Computed properties of Mg4CI4 (I4/mmm)

Mg4CI4 was built from Cd4CCl4 (I4/mmm; itself a randomly generated crystal) by replacing Cd by Ca, then replacing Cl by I, then replacing Ca by Mg.

The geometry is from PBEsol (VASP, 520 eV cutoff) under symmetry constraints. Values from the machine-learned potential SevenNet-l3i5 follow a separate relaxation.

Computing times, on virtual CPUs of a shared server
Method | k-points | One run
PBEsol (VASP) | 6×6×6 | 1.7 min on 1 CPU
SevenNet-l3i5 | n/a | under 1 s on 1 CPU
One run is the wall time to compute the 9-atom cell from scratch, at fixed geometry with those k-points, plus any analysis of its bands, orbitals and charges, which differs between methods.

A machine-learned potential finds that this structure, once disturbed, distorts and gains at least 336 meV per atom. Spin-orbit coupling is left out of the properties listed below, though the crystal holds I. The formation energy's elemental references include diamond-cubic C and the I2 molecule.

The crystal is tetragonal (I4/mmm). Its primitive cell in POSCAR format:
Mg4CI4
1.0
-5.0761 0 0
0 5.0761 0
2.538 -2.538 -8.3072
C I Mg
1 4 4
Direct
0.5 0.5 0
0.1046 0.1046 0.2091
0.75 0.25 0.5
0.25 0.75 0.5
0.8954 0.8954 0.7909
0.5 0 0
0 0.5 0
0.635 0.635 0.2699
0.365 0.365 0.7301

Band gap (eV): PBEsol gives 0.28
Formation energy (eV/atom): PBEsol gives −0.411, SevenNet-l3i5 gives −0.316
Volume per atom (Å³): PBEsol gives 23.78, SevenNet-l3i5 gives 24.31

At 0 K, SevenNet-l3i5 finds it unstable against strain.